Relaxed surfaces of Bi12BO20 (I23)

Miller indices refer to the conventional cell with roughly a = 10.0 Å. A slab's termination, or an adsorbate's site, needn't be the most stable one. Unless it was free, the lattice is the bulk crystal's, which may come from another functional.

A (211) slab (3 B, 36 Bi and 60 O atoms, net moment 0.8 μB), relaxed in r2SCAN with the first 38 atoms held:
99
Lattice="8.6962 0 0 0 14.2008 0 0 0 27.3591" pbc="T T F"
O 0.569 6.247 11.329
Bi 5.82 1.135 11.684
O 6.367 12.341 11.93
Bi 3.043 5.762 12.039
O 2.152 8.743 12.036
Bi 0.144 13.198 11.995
Bi 0.022 8.103 12.081
O 7.949 0.854 12.26
O 4.641 4.268 12.335
O 4.641 9.933 12.335
Bi 1.997 2.138 12.65
O 6.297 7.1 12.556
O 1.742 0 13.141
Bi 3.635 13.066 13.229
Bi 6.533 10.576 13.274
O 2.291 11.487 13.334
O 2.152 4.604 13.515
O 6.583 2.744 13.603
O 3.684 1.86 13.827
Bi 3.043 9.441 13.777
Bi 0.022 4.963 14.046
O 0.57 7.1 13.97
O 4.298 7.1 13.97
B 5.797 7.1 13.97
O 8.088 12.558 13.988
Bi 4.895 3.625 14.432
O 0.786 2.496 14.48
O 0.569 9.814 14.551
O 5.189 11.457 14.588
O 6.297 5.876 14.677
O 6.297 8.325 14.677
Bi 7.794 1.338 14.829
Bi 0.736 11.86 15.408
O 3.468 13.347 15.429
Bi 0.022 8.235 15.783
O 0.569 5.24 16.03
O 5.05 1.643 16.136
Bi 3.043 6.097 16.094
Bi 5.607 0.303 7.741
O 7.673 1.245 7.833
O 5.656 12.397 7.888
Bi 6.185 6.261 8.063
Bi 0.52 13.022 8.115
O 1.673 11.308 8.235
O 1.548 2.918 8.258
O 5.538 8.173 8.386
O 3.532 0.453 8.491
Bi 7.87 9.427 8.632
O 7.98 7.143 8.709
Bi 3.393 2.862 9.176
O 7.985 4.428 9.227
Bi 0.936 5.694 9.264
Bi 8.547 2.252 9.389
O 7.933 11.919 9.446
O 4.183 10.413 9.656
O 1.528 13.983 9.749
B 3.034 0.029 9.796
O 6.161 0.005 9.824
O 5.336 5.685 9.891
O 0.791 9.091 9.889
Bi 5.719 12.057 9.933
Bi 2.143 10.865 10.231
O 6.194 2.742 10.425
O 6.674 9.745 10.403
O 3.657 13.016 10.395
O 2.362 4.289 10.512
Bi 4.905 8.552 10.539
O 3.253 1.268 10.671
Bi 6.518 4.709 11.323
Bi 5.811 12.881 16.129
Bi 2.833 1.04 16.156
O 0.619 0.073 16.28
O 7.512 11.361 16.384
O 7.542 2.83 16.47
O 2.098 7.957 16.586
Bi 4.965 9.363 16.929
Bi 6.503 6.011 17.021
O 5.045 4.458 17.319
O 4.6 7.126 17.265
O 7.28 0.079 17.623
Bi 0.524 3.764 17.64
O 5.141 11.676 17.704
B 0.086 14.137 17.67
Bi 6.165 1.961 17.853
O 6.744 9.056 17.904
O 0.785 9.928 18.036
O 3.345 0.055 18.057
O 2.373 5.47 18.144
O 0.488 12.802 18.157
Bi 2.779 12.096 18.319
O 0.627 1.032 18.537
O 7.662 4.727 18.542
Bi 7.659 11.013 18.47
Bi 1.988 8.362 18.717
O 3.631 9.548 18.671
O 3.337 2.698 18.95
Bi 3.982 4.601 19.157
Bi 2.299 0.781 19.802
O 2.678 12.853 20.21

A (110) slab (2 B, 24 Bi and 40 O atoms, net moment 2 μB), relaxed in r2SCAN:
66
Lattice="8.6962 0 0 -2.8987 8.1988 0 0 0 28.8098" pbc="T T F"
Bi 8.003 0.899 7.443
O 1.253 2.178 7.595
O 7.027 4.413 7.974
O -2.101 7.735 7.972
O 3.913 0.379 8.103
Bi 0.365 3.815 8.704
Bi 2.084 6.835 8.656
O 3.882 7.824 8.706
Bi 2.18 0.766 9.126
Bi 6.077 5.765 9.178
O -0.726 2.055 9.271
O 3.349 4.769 9.795
Bi 5.64 2.289 9.945
O -0.749 6.585 9.906
O 1.799 7.353 10.683
O 1.534 3.797 10.756
O 6.442 4.099 10.783
B 3.004 4.027 11.008
O 3.738 2.738 11.128
O 6.352 1.401 11.698
Bi -0.021 6.363 11.87
Bi 3.604 7.342 11.915
Bi 0.108 2.011 12.22
O 3.245 4.848 12.224
O 2.335 0.139 12.376
O 6.507 6.174 12.658
Bi 5.92 4.202 12.922
Bi 3.697 1.465 13.252
O -0.714 3.602 13.323
O 2.24 7.479 13.479
O 1.76 2.465 13.647
O 8.101 0.591 13.675
Bi 2.001 4.555 14.153
Bi -2.17 7.505 14.657
O 3.655 3.736 15.135
O 4.636 6.58 15.163
O 3.406 0.505 15.331
O 6.533 4.627 15.487
Bi 3.047 8.074 15.558
Bi -0.911 2.883 15.888
O 0.753 4.094 16.152
O 2.252 6.347 16.434
O 0.59 0.576 16.586
Bi 4.759 4.872 16.59
Bi 2.823 1.746 16.894
Bi 0.209 6.2 16.94
O 5.001 2.356 17.112
O 7.133 0.337 17.682
B 8.592 0.075 17.802
O -1.182 3.341 18.027
O 3.434 0.048 18.127
O 5.968 6.812 18.054
Bi 6.075 1.981 18.865
O 0.66 5.589 18.904
O 0.481 0.648 19.015
O 5.079 4.1 19.539
Bi 0.511 3.552 19.632
Bi 2.895 6.41 19.683
O 3.184 2.168 20.104
Bi 6.374 5.715 20.106
Bi 2.851 0.144 20.153
O 1.952 7.916 20.707
O -1.081 3.996 20.836
O 2.196 4.697 20.837
O 4.535 6.007 21.215
Bi 3.977 3.745 21.367

A (111) slab (4 B, 48 Bi and 80 O atoms, net moment 3.9 μB), relaxed in r2SCAN with the first 53 atoms held:
132
Lattice="14.2008 0 0 7.1004 12.2983 0 0 0 25.7113" pbc="T T F"
Bi 8.103 2.21 11.307
Bi 4.963 4.175 11.307
Bi 8.235 5.913 11.307
B 14.201 8.199 11.285
Bi 13.198 2.124 11.429
Bi 19.963 10.368 11.429
Bi 9.441 12.105 11.429
O 14.201 6.785 11.785
O 12.976 8.906 11.785
O 15.425 8.906 11.785
O 6.247 1.459 11.854
O 7.1 4.099 11.855
O 9.814 4.681 11.854
O 5.24 6.159 11.854
Bi 11.86 5.537 12.021
Bi 17.676 7.502 12.021
Bi 13.066 11.557 12.021
O 16.697 4.61 12.071
O 9.844 7.832 12.071
O 16.061 12.155 12.071
O 0 0 12.684
O 14.201 3.27 13.027
O 9.933 10.663 13.027
O 18.469 10.663 13.027
Bi 10.725 0.462 13.282
Bi 2.138 2.779 13.282
Bi 8.438 9.057 13.282
O 8.743 2.165 13.437
O 4.604 3.644 13.437
O 7.954 6.489 13.437
O 4.356 0.618 13.576
O 11.487 3.464 13.576
O 5.458 8.216 13.576
B 0 0 14.184
Bi 15.204 6.31 14.206
Bi 12.063 8.275 14.206
Bi 15.335 10.012 14.206
Bi 5.762 2.169 14.328
Bi 9.441 3.906 14.328
Bi 6.097 6.224 14.328
O 1.225 0.707 14.684
O 12.976 0.707 14.684
O 7.1 10.884 14.684
O 13.347 5.558 14.753
O 14.201 8.199 14.754
O 16.914 8.78 14.753
O 12.341 10.258 14.753
Bi 13.066 3.358 14.92
Bi 18.96 9.636 14.92
Bi 10.576 11.602 14.92
O 16.061 3.956 14.969
O 9.597 8.709 14.969
O 16.945 11.931 14.969
O 10.16 2.166 7.157
O 3.896 2.416 7.157
O 7.245 7.716 7.157
Bi 8.391 1.057 7.505
Bi 3.821 4.503 7.505
Bi 9.09 6.738 7.505
O 11.382 4.907 7.659
O 18.461 7.404 7.659
O 12.759 12.286 7.659
O 15.893 5.844 7.834
O 11.315 7.911 7.834
O 15.394 10.841 7.834
O 0 0 8.417
Bi 11.996 0.095 8.408
Bi 1.185 1.862 8.408
Bi 12.635 6.438 8.376
Bi 16.508 7.723 8.376
Bi 8.121 10.341 8.408
Bi 13.459 10.435 8.376
O 7.233 2.715 8.613
B 7.1 4.099 8.554
O 5.835 4.677 8.613
O 8.233 4.907 8.613
Bi 4.65 1.362 8.83
Bi 10.697 3.346 8.83
Bi 5.955 7.59 8.83
O 2.633 0.475 8.951
O 12.473 2.043 8.951
O 6.195 9.781 8.951
O 9.484 0.626 9.262
O 2.9 3.772 9.262
O 8.917 7.9 9.262
O 14.201 8.199 9.829
O 11.444 6.561 10.168
O 16.998 6.63 10.168
O 14.16 11.405 10.168
Bi 15.577 4.968 10.283
Bi 10.715 8.622 10.283
Bi 16.31 11.006 10.283
O 15.064 2.274 10.465
O 8.638 10.414 10.465
O 18.9 11.908 10.465
O 12.629 4.125 10.716
O 18.515 8.875 10.716
O 11.458 11.597 10.716
O 7.1 4.099 15.341
O 4.306 2.502 15.906
O 9.881 2.478 15.906
O 7.114 7.318 15.906
O 15.743 6.386 16.35
O 11.86 7.77 16.35
O 15 10.441 16.35
Bi 8.538 0.774 16.396
Bi 3.502 4.518 16.396
Bi 9.262 7.007 16.396
O 11.455 4.772 16.644
O 18.541 7.535 16.644
O 12.606 12.29 16.644
Bi 12.125 0.202 16.843
Bi 1.213 1.696 16.843
B 7.1 4.099 16.799
Bi 7.963 10.4 16.843
Bi 13.2 6.287 17.028
Bi 16.357 8.288 17.028
Bi 13.045 10.022 17.028
O 7.091 2.712 17.288
O 5.904 4.801 17.288
O 8.306 4.785 17.288
O 2.799 0.49 17.373
O 12.377 2.179 17.373
O 6.125 9.629 17.373
O 0 0 17.577
O 14.201 8.199 17.744
Bi 4.639 1.545 17.78
Bi 10.544 3.245 17.78
Bi 6.119 7.509 17.78
O 9.953 0.681 17.86
O 2.713 3.339 17.86
O 8.635 8.279 17.86
